Relaxed structures from a DFT study of interstitial C at the Σ5 (310)[001] symmetric tilt grain boundary in CsCl-type RhAl

They can include metastable forms and reference structures, such as a clean host or a free molecule. Learned potentials proposed many of the starting structures, and made any amorphous part.

A slab (Al78CRh78), relaxed in r2SCAN with the first 24 atoms held:
157
Lattice="8.9356 0 0 0 9.419 0 0 0 38.47" pbc="T T F"
Al 1.491 3.22 15.878
Al 4.47 3.22 15.878
Al 7.448 3.22 15.878
Rh 0.002 1.298 16.538
Rh 2.98 1.298 16.538
Rh 5.959 1.298 16.538
Al 1.491 6.065 16.52
Al 4.47 6.065 16.52
Al 7.448 6.065 16.52
Rh 0.002 4.334 17.822
Rh 2.98 4.334 17.822
Rh 5.959 4.334 17.822
Al 1.491 8.882 17.813
Al 4.47 8.882 17.813
Al 7.448 8.882 17.813
Rh 0.002 1.294 19.109
Rh 2.98 1.294 19.109
Rh 5.959 1.294 19.109
Al 1.491 6.041 19.126
Al 4.47 6.041 19.126
Al 7.448 6.041 19.126
Al 1.491 3.213 19.758
Al 4.47 3.213 19.758
Al 7.448 3.213 19.758
Al 1.491 3.114 6.415
Al 4.489 3.238 6.482
Al 7.43 3.238 6.481
Rh 5.959 1.414 7.324
Rh 3.005 1.464 7.345
Rh 8.913 1.464 7.344
Rh 0.09 4.391 8.125
Rh 2.893 4.392 8.125
C 1.492 5.895 8.094
Al 4.467 8.916 8.062
Al 7.451 8.916 8.062
Al 1.491 9.018 8.064
Rh 5.959 4.271 8.174
Rh 0.088 7.083 9.015
Rh 2.896 7.082 9.016
Al 1.491 2.402 9.108
Al 4.497 2.391 9.117
Al 7.422 2.391 9.117
Rh 5.959 7.144 9.097
Al 4.483 5.244 9.973
Al 7.436 5.244 9.973
Rh 2.985 0.465 10.059
Rh 5.958 0.489 10.069
Rh 8.932 0.465 10.058
Al 1.491 5.154 10.193
Al 1.491 7.993 10.946
Al 4.486 7.987 10.937
Al 7.432 7.987 10.937
Rh 2.994 3.296 10.983
Rh 5.959 3.32 11
Rh 8.924 3.296 10.983
Al 1.491 1.401 11.931
Al 4.478 1.402 11.938
Al 7.439 1.402 11.938
Rh 2.994 6.108 11.96
Rh 5.959 6.098 11.968
Rh 8.924 6.108 11.96
Rh 0 8.919 12.846
Rh 2.982 8.919 12.846
Al 1.491 4.191 12.891
Al 4.473 4.2 12.877
Al 7.445 4.2 12.878
Rh 5.959 8.921 12.856
Rh 0.001 2.336 13.807
Rh 2.981 2.336 13.807
Rh 5.959 2.339 13.813
Al 1.491 7.048 13.836
Al 7.442 7.05 13.843
Al 4.477 7.05 13.843
Al 1.491 0.434 14.751
Al 4.469 0.434 14.754
Al 7.448 0.434 14.754
Rh 0.001 5.091 14.773
Rh 2.981 5.092 14.773
Rh 5.959 5.09 14.781
Rh 0.002 7.95 15.729
Rh 2.98 7.95 15.73
Rh 5.959 7.951 15.738
Rh 0.001 7.934 19.903
Rh 2.979 7.934 19.903
Rh 5.958 7.934 19.902
Al 1.491 0.422 20.874
Al 4.469 0.422 20.874
Al 7.448 0.422 20.874
Rh 0.001 5.08 20.888
Rh 2.98 5.08 20.887
Rh 5.958 5.08 20.887
Rh 0.001 2.324 21.838
Rh 2.98 2.324 21.838
Rh 5.958 2.324 21.838
Al 1.491 7.029 21.796
Al 4.469 7.029 21.795
Al 7.448 7.029 21.795
Al 1.491 4.176 22.772
Al 4.47 4.176 22.772
Al 7.448 4.176 22.772
Rh 0.002 8.911 22.781
Rh 2.981 8.911 22.781
Rh 5.959 8.91 22.781
Al 1.491 1.392 23.69
Al 4.47 1.392 23.69
Al 7.448 1.392 23.69
Rh 0.002 6.087 23.699
Rh 2.981 6.087 23.699
Rh 5.959 6.086 23.698
Al 1.491 7.978 24.65
Al 4.47 7.979 24.65
Al 7.448 7.979 24.649
Rh 0.002 3.263 24.662
Rh 2.981 3.263 24.662
Rh 5.959 3.263 24.662
Rh 0.002 0.461 25.596
Rh 2.981 0.461 25.596
Rh 5.959 0.461 25.596
Al 1.491 5.154 25.599
Al 4.47 5.154 25.599
Al 7.448 5.154 25.598
Rh 0.002 7.051 26.519
Rh 2.98 7.051 26.519
Rh 5.959 7.051 26.519
Al 1.491 2.332 26.576
Al 4.47 2.332 26.576
Al 7.448 2.332 26.576
Rh 0.002 4.206 27.452
Rh 2.981 4.206 27.452
Rh 5.959 4.206 27.452
Al 1.491 8.971 27.482
Al 4.47 8.971 27.481
Al 7.448 8.971 27.481
Al 1.491 6.106 28.411
Al 4.469 6.106 28.411
Al 7.448 6.106 28.411
Rh 0.003 1.451 28.513
Rh 2.981 1.451 28.513
Rh 5.96 1.451 28.513
Rh 0.002 8.021 29.275
Rh 2.981 8.021 29.275
Rh 5.959 8.021 29.275
Al 1.491 3.331 29.484
Al 4.47 3.331 29.484
Al 7.448 3.331 29.484
Rh 0.001 5.224 30.193
Rh 2.98 5.224 30.193
Rh 5.958 5.224 30.193
Al 1.491 0.414 30.344
Al 4.47 0.414 30.344
Al 7.449 0.414 30.344
Al 1.491 6.963 31.217
Al 4.47 6.964 31.217
Al 7.448 6.964 31.217
Rh 0.002 8.769 31.982
Rh 2.981 8.769 31.982
Rh 5.959 8.769 31.982

A slab (Al78CRh78), relaxed in r2SCAN with the first 24 atoms held:
157
Lattice="8.9356 0 0 0 9.419 0 0 0 38.47" pbc="T T F"
Al 1.491 3.22 15.878
Al 4.47 3.22 15.878
Al 7.448 3.22 15.878
Rh 0.002 1.298 16.538
Rh 2.98 1.298 16.538
Rh 5.959 1.298 16.538
Al 1.491 6.065 16.52
Al 4.47 6.065 16.52
Al 7.448 6.065 16.52
Rh 0.002 4.334 17.822
Rh 2.98 4.334 17.822
Rh 5.959 4.334 17.822
Al 1.491 8.882 17.813
Al 4.47 8.882 17.813
Al 7.448 8.882 17.813
Rh 0.002 1.294 19.109
Rh 2.98 1.294 19.109
Rh 5.959 1.294 19.109
Al 1.491 6.041 19.126
Al 4.47 6.041 19.126
Al 7.448 6.041 19.126
Al 1.491 3.213 19.758
Al 4.47 3.213 19.758
Al 7.448 3.213 19.758
Al 1.492 3.183 6.508
Al 4.47 3.183 6.508
Al 7.449 3.183 6.507
Rh 0.002 1.373 7.343
Rh 2.981 1.373 7.343
Rh 5.959 1.373 7.343
Al 1.491 8.889 8.114
Al 4.47 8.889 8.114
Al 7.448 8.889 8.114
Rh 0.003 4.236 8.2
Rh 2.981 4.236 8.2
Rh 5.96 4.236 8.2
Al 1.491 2.373 9.123
Al 4.47 2.373 9.123
Al 7.448 2.373 9.123
Rh 0.001 7.109 9.135
Rh 2.979 7.109 9.135
Rh 5.958 7.109 9.135
Al 1.491 5.226 9.983
Al 4.47 5.226 9.983
Al 7.448 5.226 9.983
Rh 0.002 0.482 10.09
Rh 2.98 0.482 10.09
Rh 5.959 0.482 10.09
Al 1.491 7.981 10.947
Al 4.469 7.981 10.947
Al 7.448 7.981 10.947
Rh 0.002 3.31 11.011
Rh 2.981 3.31 11.011
Rh 5.959 3.31 11.011
Al 1.491 1.412 11.94
Al 4.469 1.412 11.94
Al 7.448 1.412 11.94
Rh 0.002 6.095 11.978
Rh 2.98 6.095 11.978
Rh 5.959 6.095 11.978
Al 1.491 4.203 12.873
Al 4.47 4.203 12.873
Al 7.448 4.203 12.873
Rh 0.002 8.922 12.863
Rh 2.98 8.922 12.863
Rh 5.959 8.922 12.862
Rh 0.002 2.344 13.82
Rh 2.98 2.344 13.82
Rh 5.959 2.344 13.82
Al 1.491 7.047 13.834
Al 4.469 7.047 13.834
Al 7.448 7.047 13.834
Al 1.491 0.436 14.751
Al 4.47 0.436 14.751
Al 7.448 0.436 14.751
Rh 0.002 5.09 14.783
Rh 2.98 5.09 14.783
Rh 5.959 5.09 14.783
Rh 0.002 7.951 15.736
Rh 2.981 7.951 15.737
Rh 5.959 7.951 15.736
Rh 0.001 7.935 19.903
Rh 2.98 7.935 19.903
Rh 5.958 7.935 19.904
Al 1.491 0.422 20.875
Al 4.47 0.422 20.875
Al 7.448 0.422 20.875
Rh 0.002 5.08 20.886
Rh 2.98 5.08 20.886
Rh 5.959 5.08 20.887
Rh 0.001 2.323 21.837
Rh 2.98 2.323 21.837
Rh 5.959 2.323 21.837
Al 1.491 7.029 21.795
Al 4.469 7.029 21.796
Al 7.448 7.03 21.796
Al 1.491 4.176 22.771
Al 4.469 4.176 22.77
Al 7.449 4.176 22.77
Rh 0.002 8.91 22.782
Rh 2.981 8.91 22.782
Rh 5.959 8.91 22.783
Al 1.491 1.39 23.692
Al 4.47 1.39 23.692
Al 7.448 1.389 23.692
Rh 0.002 6.087 23.698
Rh 2.981 6.087 23.698
Rh 5.959 6.088 23.7
Rh 0.002 3.263 24.657
Rh 2.981 3.263 24.657
Rh 5.959 3.264 24.655
Al 1.491 7.979 24.653
Al 4.469 7.979 24.654
Al 7.449 7.979 24.654
Rh 0.002 0.458 25.599
Rh 2.98 0.458 25.599
Rh 5.959 0.459 25.599
Al 1.491 5.157 25.597
Al 4.469 5.157 25.597
Al 7.449 5.157 25.597
Rh 0.004 7.054 26.527
Rh 2.978 7.054 26.527
Rh 5.959 7.052 26.526
Al 1.491 2.334 26.568
Al 4.471 2.333 26.567
Al 7.447 2.333 26.567
Rh 0.002 4.209 27.443
Rh 2.981 4.209 27.443
Rh 5.959 4.206 27.439
Al 1.491 8.966 27.495
Al 4.467 8.965 27.496
Al 7.451 8.965 27.496
Al 1.491 6.112 28.424
Al 4.464 6.113 28.416
Al 7.454 6.113 28.417
Rh 5.96 1.45 28.503
Rh 0.001 1.454 28.501
Rh 2.983 1.454 28.501
Rh 0.004 8.03 29.322
Rh 2.978 8.03 29.321
Rh 5.959 8.016 29.293
Al 1.491 3.345 29.467
Al 4.465 3.325 29.469
Al 7.453 3.325 29.469
Rh 2.986 5.218 30.194
Rh 5.959 5.199 30.174
Rh 8.932 5.218 30.194
Al 4.496 0.437 30.344
Al 7.422 0.437 30.344
Al 1.492 0.494 30.311
Al 1.49 6.914 31.259
Al 4.51 6.896 31.274
Al 7.409 6.896 31.274
Rh 5.959 8.763 32.008
Rh 0.038 8.852 32.029
Rh 2.944 8.851 32.029
C 1.492 0.365 32.652

A slab (Al78CRh78), relaxed in r2SCAN with the first 24 atoms held:
157
Lattice="8.9356 0 0 0 9.419 0 0 0 38.47" pbc="T T F"
Al 1.491 3.22 15.878
Al 4.47 3.22 15.878
Al 7.448 3.22 15.878
Rh 0.002 1.298 16.538
Rh 2.98 1.298 16.538
Rh 5.959 1.298 16.538
Al 1.491 6.065 16.52
Al 4.47 6.065 16.52
Al 7.448 6.065 16.52
Rh 0.002 4.334 17.822
Rh 2.98 4.334 17.822
Rh 5.959 4.334 17.822
Al 1.491 8.882 17.813
Al 4.47 8.882 17.813
Al 7.448 8.882 17.813
Rh 0.002 1.294 19.109
Rh 2.98 1.294 19.109
Rh 5.959 1.294 19.109
Al 1.491 6.041 19.126
Al 4.47 6.041 19.126
Al 7.448 6.041 19.126
Al 1.491 3.213 19.758
Al 4.47 3.213 19.758
Al 7.448 3.213 19.758
Al 1.492 3.183 6.507
Al 4.471 3.183 6.507
Al 7.449 3.183 6.507
Rh 0.002 1.373 7.343
Rh 2.981 1.373 7.343
Rh 5.959 1.373 7.343
Al 1.491 8.888 8.114
Al 4.47 8.888 8.114
Al 7.448 8.888 8.114
Rh 0.003 4.235 8.2
Rh 2.982 4.235 8.2
Rh 5.96 4.235 8.2
Al 1.492 2.372 9.123
Al 4.47 2.372 9.123
Al 7.449 2.372 9.123
Rh 0.001 7.108 9.135
Rh 2.98 7.108 9.135
Rh 5.958 7.108 9.135
Al 1.491 5.226 9.983
Al 4.47 5.226 9.983
Al 7.449 5.226 9.983
Rh 0.002 0.482 10.09
Rh 2.98 0.482 10.09
Rh 5.959 0.482 10.09
Al 1.491 7.98 10.947
Al 4.47 7.98 10.947
Al 7.448 7.98 10.947
Rh 0.002 3.309 11.011
Rh 2.981 3.309 11.011
Rh 5.96 3.309 11.011
Al 1.491 1.411 11.94
Al 4.47 1.411 11.94
Al 7.448 1.411 11.94
Rh 0.002 6.095 11.978
Rh 2.98 6.095 11.978
Rh 5.959 6.095 11.978
Al 1.491 4.203 12.873
Al 4.47 4.203 12.873
Al 7.448 4.203 12.873
Rh 0.002 8.921 12.862
Rh 2.98 8.921 12.862
Rh 5.959 8.921 12.862
Rh 0.002 2.343 13.82
Rh 2.98 2.343 13.82
Rh 5.959 2.343 13.82
Al 1.491 7.047 13.834
Al 4.47 7.047 13.834
Al 7.448 7.047 13.834
Al 1.491 0.436 14.751
Al 4.47 0.436 14.751
Al 7.448 0.436 14.751
Rh 0.002 5.09 14.783
Rh 2.98 5.09 14.783
Rh 5.959 5.09 14.783
Rh 0.002 7.951 15.736
Rh 2.981 7.951 15.736
Rh 5.959 7.951 15.736
Rh 0.001 7.935 19.903
Rh 2.98 7.935 19.903
Rh 5.958 7.935 19.904
Al 1.491 0.421 20.875
Al 4.47 0.422 20.875
Al 7.448 0.422 20.875
Rh 0.002 5.08 20.886
Rh 2.98 5.08 20.886
Rh 5.959 5.08 20.887
Rh 0.002 2.323 21.836
Rh 2.98 2.323 21.837
Rh 5.959 2.323 21.836
Al 1.491 7.03 21.796
Al 4.47 7.03 21.796
Al 7.448 7.029 21.796
Al 1.491 4.176 22.77
Al 4.47 4.176 22.77
Al 7.448 4.176 22.77
Rh 0.002 8.91 22.782
Rh 2.981 8.91 22.782
Rh 5.959 8.91 22.784
Al 1.491 1.39 23.692
Al 4.47 1.39 23.692
Al 7.448 1.39 23.692
Rh 0.003 6.088 23.699
Rh 2.98 6.088 23.699
Rh 5.959 6.089 23.701
Rh 0.003 3.264 24.657
Rh 2.98 3.264 24.657
Rh 5.96 3.264 24.655
Al 1.492 7.98 24.654
Al 4.469 7.98 24.655
Al 7.45 7.98 24.655
Rh 0.002 0.458 25.599
Rh 2.981 0.457 25.598
Rh 5.959 0.459 25.599
Al 1.492 5.157 25.599
Al 4.47 5.158 25.598
Al 7.449 5.158 25.598
Rh 0.005 7.054 26.53
Rh 2.978 7.054 26.53
Rh 5.959 7.057 26.527
Al 1.492 2.333 26.571
Al 4.467 2.336 26.565
Al 7.452 2.336 26.565
Rh 0.002 4.209 27.444
Rh 2.981 4.209 27.444
Rh 5.96 4.209 27.437
Al 1.492 8.97 27.501
Al 4.463 8.966 27.498
Al 7.457 8.966 27.498
Al 1.492 6.112 28.428
Al 4.467 6.117 28.416
Al 7.451 6.117 28.416
Rh 0.004 1.457 28.504
Rh 2.979 1.457 28.504
Rh 5.96 1.457 28.488
Rh 0.005 8.037 29.328
Rh 2.979 8.037 29.328
Rh 5.96 8.024 29.295
Al 1.492 3.335 29.474
Al 4.473 3.333 29.468
Al 7.446 3.333 29.467
Rh 2.987 5.214 30.193
Rh 5.959 5.215 30.178
Rh 8.931 5.214 30.192
Al 1.492 0.457 30.344
Al 4.5 0.467 30.338
Al 7.419 0.467 30.339
Al 1.492 6.846 31.297
Al 4.504 6.918 31.265
Al 7.415 6.919 31.265
Rh 5.96 8.797 31.997
Rh 0.035 8.727 32.07
Rh 2.951 8.727 32.07
C 1.492 8.339 33.108

A slab (Al78CRh78), relaxed in r2SCAN with the first 24 atoms held:
157
Lattice="8.9356 0 0 0 9.419 0 0 0 38.47" pbc="T T F"
Al 1.491 3.22 15.878
Al 4.47 3.22 15.878
Al 7.448 3.22 15.878
Rh 0.002 1.298 16.538
Rh 2.98 1.298 16.538
Rh 5.959 1.298 16.538
Al 1.491 6.065 16.52
Al 4.47 6.065 16.52
Al 7.448 6.065 16.52
Rh 0.002 4.334 17.822
Rh 2.98 4.334 17.822
Rh 5.959 4.334 17.822
Al 1.491 8.882 17.813
Al 4.47 8.882 17.813
Al 7.448 8.882 17.813
Rh 0.002 1.294 19.109
Rh 2.98 1.294 19.109
Rh 5.959 1.294 19.109
Al 1.491 6.041 19.126
Al 4.47 6.041 19.126
Al 7.448 6.041 19.126
Al 1.491 3.213 19.758
Al 4.47 3.213 19.758
Al 7.448 3.213 19.758
Al 1.492 3.183 6.507
Al 4.471 3.183 6.507
Al 7.449 3.183 6.507
Rh 0.002 1.373 7.342
Rh 2.981 1.373 7.342
Rh 5.959 1.373 7.342
Al 1.491 8.888 8.114
Al 4.47 8.888 8.114
Al 7.448 8.888 8.114
Rh 0.003 4.236 8.2
Rh 2.981 4.236 8.199
Rh 5.96 4.236 8.2
Al 1.491 2.373 9.122
Al 4.47 2.372 9.122
Al 7.449 2.373 9.122
Rh 0.001 7.109 9.134
Rh 2.98 7.109 9.134
Rh 5.958 7.109 9.134
Al 1.491 5.226 9.983
Al 4.47 5.226 9.982
Al 7.448 5.226 9.983
Rh 0.002 0.482 10.089
Rh 2.98 0.482 10.089
Rh 5.959 0.482 10.089
Al 1.491 7.98 10.946
Al 4.469 7.98 10.946
Al 7.448 7.98 10.946
Rh 0.002 3.31 11.01
Rh 2.981 3.31 11.01
Rh 5.96 3.31 11.01
Al 1.491 1.412 11.94
Al 4.47 1.412 11.94
Al 7.448 1.412 11.94
Rh 0.002 6.095 11.978
Rh 2.98 6.095 11.978
Rh 5.959 6.095 11.978
Al 1.491 4.203 12.873
Al 4.47 4.203 12.873
Al 7.448 4.203 12.873
Rh 0.002 8.922 12.862
Rh 2.98 8.922 12.862
Rh 5.959 8.922 12.862
Rh 0.002 2.343 13.82
Rh 2.98 2.343 13.82
Rh 5.959 2.343 13.82
Al 1.491 7.047 13.834
Al 4.469 7.047 13.834
Al 7.448 7.047 13.834
Al 1.491 0.436 14.751
Al 4.469 0.436 14.751
Al 7.448 0.436 14.751
Rh 0.002 5.09 14.783
Rh 2.98 5.09 14.783
Rh 5.959 5.09 14.783
Rh 0.002 7.951 15.736
Rh 2.981 7.951 15.736
Rh 5.959 7.951 15.736
Rh 0.001 7.935 19.904
Rh 2.98 7.934 19.903
Rh 5.958 7.934 19.903
Al 1.492 0.42 20.874
Al 4.47 0.421 20.874
Al 7.447 0.42 20.874
Rh 0.002 5.08 20.887
Rh 2.98 5.079 20.886
Rh 5.959 5.079 20.887
Rh 0.001 2.324 21.833
Rh 2.98 2.323 21.837
Rh 5.958 2.323 21.837
Al 1.491 7.027 21.798
Al 4.47 7.027 21.798
Al 7.448 7.027 21.798
Al 1.492 4.177 22.771
Al 4.47 4.178 22.771
Al 7.448 4.177 22.772
Rh 0.002 8.907 22.775
Rh 2.982 8.907 22.779
Rh 5.957 8.907 22.779
Al 1.492 1.389 23.688
Al 4.469 1.389 23.691
Al 7.447 1.389 23.688
Rh 0.002 6.084 23.702
Rh 2.982 6.084 23.703
Rh 5.958 6.084 23.703
Al 1.492 7.976 24.649
Al 7.448 7.976 24.649
Rh 0.002 3.267 24.651
Rh 2.983 3.266 24.658
Rh 5.957 3.266 24.659
Al 4.47 7.974 24.654
Rh 0.002 0.45 25.564
Rh 2.988 0.457 25.589
Rh 5.952 0.457 25.589
Al 1.489 5.148 25.612
Al 4.47 5.146 25.623
Al 7.451 5.148 25.612
Al 1.506 2.341 26.546
Al 7.434 2.341 26.546
Rh 0.002 7.044 26.521
Rh 2.979 7.048 26.525
Rh 5.961 7.048 26.526
Al 4.47 2.339 26.58
Rh 0.003 4.191 27.466
Rh 2.973 4.207 27.469
Rh 5.968 4.206 27.47
Al 1.496 8.952 27.471
Al 4.47 8.969 27.492
Al 7.444 8.952 27.471
Rh 0.002 1.395 28.321
Al 1.484 6.102 28.425
Al 4.47 6.134 28.425
Al 7.456 6.102 28.425
Rh 2.964 1.449 28.487
Rh 5.976 1.448 28.487
Rh 0.002 8.03 29.29
Rh 2.959 8.049 29.29
Rh 5.981 8.048 29.291
Al 4.47 3.32 29.462
Al 1.467 3.269 29.594
Al 7.474 3.269 29.591
Rh 2.98 5.221 30.193
Rh 5.96 5.221 30.193
Rh 0.003 5.252 30.239
Al 4.47 0.44 30.311
Al 1.419 0.568 30.423
Al 7.521 0.568 30.424
C 0.002 2.099 30.462
Al 1.514 6.985 31.224
Al 4.47 6.987 31.199
Al 7.426 6.985 31.224
Rh 0.003 8.71 32.014
Rh 2.981 8.809 31.966
Rh 5.958 8.809 31.966

A slab (Al78CRh78), relaxed in r2SCAN with the first 24 atoms held:
157
Lattice="8.9356 0 0 0 9.419 0 0 0 38.47" pbc="T T F"
Al 1.491 3.22 15.878
Al 4.47 3.22 15.878
Al 7.448 3.22 15.878
Rh 0.002 1.298 16.538
Rh 2.98 1.298 16.538
Rh 5.959 1.298 16.538
Al 1.491 6.065 16.52
Al 4.47 6.065 16.52
Al 7.448 6.065 16.52
Rh 0.002 4.334 17.822
Rh 2.98 4.334 17.822
Rh 5.959 4.334 17.822
Al 1.491 8.882 17.813
Al 4.47 8.882 17.813
Al 7.448 8.882 17.813
Rh 0.002 1.294 19.109
Rh 2.98 1.294 19.109
Rh 5.959 1.294 19.109
Al 1.491 6.041 19.126
Al 4.47 6.041 19.126
Al 7.448 6.041 19.126
Al 1.491 3.213 19.758
Al 4.47 3.213 19.758
Al 7.448 3.213 19.758
C 0.001 3.373 6.171
Al 1.832 3.204 6.365
Al 7.106 3.204 6.365
Al 4.469 3.174 6.533
Rh 0.001 1.455 7.327
Rh 3.005 1.34 7.378
Rh 5.933 1.34 7.377
Rh 0.003 4.231 8.137
Al 1.461 8.893 8.108
Al 4.47 8.85 8.122
Al 7.477 8.893 8.107
Rh 3.007 4.241 8.242
Rh 5.932 4.241 8.241
Al 1.5 2.39 9.09
Al 7.438 2.39 9.089
Rh 0.002 7.085 9.128
Rh 2.974 7.099 9.13
Rh 5.964 7.099 9.13
Al 4.47 2.361 9.152
Al 1.486 5.221 9.988
Al 4.469 5.237 10.026
Al 7.454 5.22 9.987
Rh 0.001 0.478 10.058
Rh 2.974 0.476 10.095
Rh 5.965 0.476 10.095
Al 1.488 7.975 10.942
Al 4.469 7.981 10.945
Al 7.451 7.975 10.942
Rh 0.002 3.32 10.984
Rh 2.975 3.305 11.018
Rh 5.965 3.305 11.017
Al 1.487 1.41 11.932
Al 4.469 1.405 11.945
Al 7.451 1.41 11.932
Rh 0.002 6.091 11.984
Rh 2.978 6.096 11.984
Rh 5.961 6.096 11.984
Al 1.49 4.201 12.875
Al 4.469 4.198 12.876
Al 7.449 4.201 12.875
Rh 0.001 8.924 12.85
Rh 2.978 8.919 12.863
Rh 5.96 8.919 12.863
Rh 0.001 2.341 13.808
Rh 2.978 2.34 13.82
Rh 5.96 2.34 13.82
Al 1.489 7.047 13.837
Al 4.469 7.049 13.838
Al 7.45 7.047 13.837
Al 1.49 0.435 14.75
Al 4.469 0.435 14.752
Al 7.449 0.435 14.75
Rh 0.002 5.086 14.785
Rh 2.981 5.089 14.784
Rh 5.958 5.09 14.783
Rh 0.002 7.951 15.733
Rh 2.979 7.951 15.738
Rh 5.96 7.951 15.738
Rh 0.001 7.934 19.903
Rh 2.98 7.934 19.903
Rh 5.958 7.934 19.903
Al 1.491 0.421 20.873
Al 4.469 0.421 20.874
Al 7.448 0.421 20.873
Rh 0.002 5.079 20.887
Rh 2.98 5.079 20.886
Rh 5.958 5.079 20.886
Rh 0.002 2.322 21.837
Rh 2.98 2.322 21.838
Rh 5.959 2.322 21.838
Al 1.491 7.028 21.795
Al 4.47 7.028 21.795
Al 7.448 7.028 21.795
Al 1.491 4.175 22.772
Al 4.47 4.175 22.772
Al 7.449 4.175 22.772
Rh 0.002 8.909 22.781
Rh 2.981 8.909 22.781
Rh 5.959 8.909 22.781
Al 1.491 1.39 23.69
Al 4.47 1.391 23.69
Al 7.448 1.39 23.69
Rh 0.003 6.085 23.698
Rh 2.981 6.085 23.698
Rh 5.96 6.085 23.698
Al 1.492 7.977 24.649
Al 4.47 7.977 24.649
Al 7.449 7.977 24.649
Rh 0.003 3.262 24.661
Rh 2.981 3.262 24.662
Rh 5.96 3.262 24.662
Rh 0.002 0.459 25.596
Rh 2.981 0.459 25.596
Rh 5.959 0.46 25.596
Al 1.492 5.153 25.598
Al 4.47 5.153 25.598
Al 7.449 5.153 25.598
Rh 0.002 7.049 26.519
Rh 2.981 7.049 26.519
Rh 5.959 7.049 26.519
Al 1.492 2.33 26.576
Al 4.47 2.33 26.576
Al 7.449 2.33 26.576
Rh 0.003 4.204 27.451
Rh 2.981 4.204 27.451
Rh 5.96 4.204 27.451
Al 1.492 8.97 27.481
Al 4.47 8.97 27.481
Al 7.449 8.97 27.481
Al 1.491 6.104 28.411
Al 4.47 6.104 28.411
Al 7.449 6.104 28.411
Rh 0.003 1.449 28.512
Rh 2.982 1.449 28.512
Rh 5.96 1.449 28.512
Rh 0.003 8.019 29.274
Rh 2.981 8.019 29.274
Rh 5.96 8.019 29.274
Al 1.492 3.329 29.483
Al 4.47 3.329 29.484
Al 7.449 3.329 29.483
Rh 0.002 5.222 30.193
Rh 2.981 5.222 30.193
Rh 5.959 5.222 30.193
Al 1.492 0.412 30.343
Al 4.471 0.412 30.343
Al 7.449 0.412 30.343
Al 1.492 6.962 31.217
Al 4.47 6.962 31.217
Al 7.449 6.962 31.217
Rh 0.003 8.767 31.981
Rh 2.981 8.767 31.981
Rh 5.96 8.767 31.981
